Relaxed surfaces of InTaO4 (P2/c)

Miller indices refer to the conventional cell with roughly a = 4.8 Å, b = 5.8 Å, c = 5.2 Å, beta = 91.4°. A slab's termination, or an adsorbate's site, needn't be the most stable one. Unless it was free, the lattice is the bulk crystal's, which may come from another functional.

A (010) slab (4 In, 16 O and 4 Ta atoms), relaxed in r2SCAN:
24
Lattice="4.8424 0 0 -0.1185 5.1668 0 0 0 25.1041" pbc="T T F"
O 3.614 2.894 7.445
O 1.05 4.856 7.445
In 2.392 1.292 7.973
Ta -0.089 3.875 8.566
O 3.774 0.27 9.094
O 1.009 2.314 9.094
O 3.734 2.888 10.239
O 0.931 4.862 10.239
Ta -0.03 1.292 10.694
In 2.332 3.875 11.494
O 3.575 0.512 11.878
O 1.208 2.072 11.878
O 3.516 3.095 13.226
O 1.149 4.655 13.226
In 2.392 1.292 13.61
Ta -0.089 3.875 14.41
O 3.793 0.305 14.865
O 0.99 2.279 14.865
O 3.714 2.853 16.01
O 0.95 4.897 16.01
Ta -0.03 1.292 16.538
In 2.332 3.875 17.131
O 3.673 0.311 17.659
O 1.11 2.272 17.659

A (11-1) slab (8 In, 32 O and 8 Ta atoms), relaxed in r2SCAN:
48
Lattice="7.0008 0 0 -3.2674 6.8119 0 0 0 26.3444" pbc="T T F"
O -0.492 4.945 7.532
O 2.19 4.855 7.66
O 4.587 2.83 7.783
In 2.592 2.881 8.338
O 2.783 0.664 8.36
O 0.498 2.358 8.363
Ta 0.956 5.986 8.47
Ta -1.015 3.559 8.686
In 0.78 0.234 8.905
O 5.657 0.282 9.228
O -2.325 5.034 9.563
O 0.475 4.905 9.893
O 2.802 3.069 10.474
O 5.58 2.957 10.605
O 0.945 0.957 10.926
In 5.838 1.001 11.375
Ta 4.235 4.358 11.371
O 3.751 0.518 11.561
O 2.832 5.617 11.678
Ta 2.367 1.768 11.898
In 0.756 5.138 11.959
O -1.37 5.185 12.353
O 0.94 3.155 12.652
O 3.737 3.062 12.818
O 6.065 1.187 13.526
O 1.861 1.094 13.692
O 0.905 5.876 13.991
Ta 0.435 2.48 14.447
In -1.222 5.923 14.386
O 3.703 5.444 14.666
O -0.949 3.73 14.783
In 3.964 3.248 14.97
Ta 2.3 6.703 14.973
O 1.857 3.292 15.419
O 4.222 1.291 15.739
O -0.001 1.179 15.87
O -0.94 6.155 16.451
O 1.86 6.027 16.781
O 4.145 3.966 17.116
In 2.022 4.014 17.439
Ta 3.816 0.69 17.658
Ta -1.422 5.074 17.874
In 0.209 1.368 18.006
O 2.304 1.891 17.982
O 0.018 3.585 17.984
O 5.216 1.419 18.561
O -2.656 6.205 18.685
O 0.026 6.115 18.813
